Relaxed crystal structures

Pt2As2N (P-3m1), relaxed in r2SCAN:
{"group": "P-3m1", "cell": {"a": 3.741, "c": 7.408}, "sites": [["Pt", "2d", "1/3", "2/3", 0.3828], ["As", "2c", 0, 0, 0.2324], ["N", "1a", 0, 0, 0]]}

Pt2As2O (Cm), relaxed in r2SCAN:
{"group": "Cm", "cell": {"a": 6.538, "b": 3.764, "c": 7.329, "beta": 90.12}, "sites": [["Pt", "2a", 0, 0, 0], ["Pt", "2a", 0.3318, 0, 0.763], ["As", "2a", 0.6633, 0, 0.6229], ["As", "2a", 0.6658, 0, 0.14], ["O", "2a", 0.6225, 0, 0.3813]]}

Pt32C (P-43m), no spin, relaxed in r2SCAN:
{"group": "P-43m", "cell": {"a": 7.94}, "sites": [["C", "1a", 0, 0, 0], ["Pt", "4e", 0.139, 0.139, 0.139], ["Pt", "4e", 0.6254, 0.6254, 0.6254], ["Pt", "12i", 0.1254, 0.1254, 0.6236], ["Pt", "12i", 0.3787, 0.3787, 0.1263]]}

Pt32B (P-43m), no spin, relaxed in r2SCAN:
{"group": "P-43m", "cell": {"a": 7.945}, "sites": [["B", "1a", 0, 0, 0], ["Pt", "4e", 0.1424, 0.1424, 0.1424], ["Pt", "4e", 0.6256, 0.6256, 0.6256], ["Pt", "12i", 0.1249, 0.1249, 0.6244], ["Pt", "12i", 0.3797, 0.3797, 0.1264]]}

PtAs (P-3m1), relaxed in PBEsol:
{"group": "P-3m1", "cell": {"a": 3.835, "c": 6.014}, "sites": [["Pt", "2d", "1/3", "2/3", 0.1344], ["As", "2c", 0, 0, 0.2913]]}
